Relaxed crystal structures

NiPdSn2 (P21/m), relaxed in r2SCAN:
{"group": "P2_1/m", "cell": {"a": 5.807, "b": 3.902, "c": 6.436, "beta": 89.79}, "sites": [["Ni", "2e", 0.0102, 0.25, 0.2917], ["Pd", "2e", 0.5043, 0.25, 0.2016], ["Sn", "2e", 0.1867, 0.25, 0.9044], ["Sn", "2e", 0.7207, 0.25, 0.5874]]}
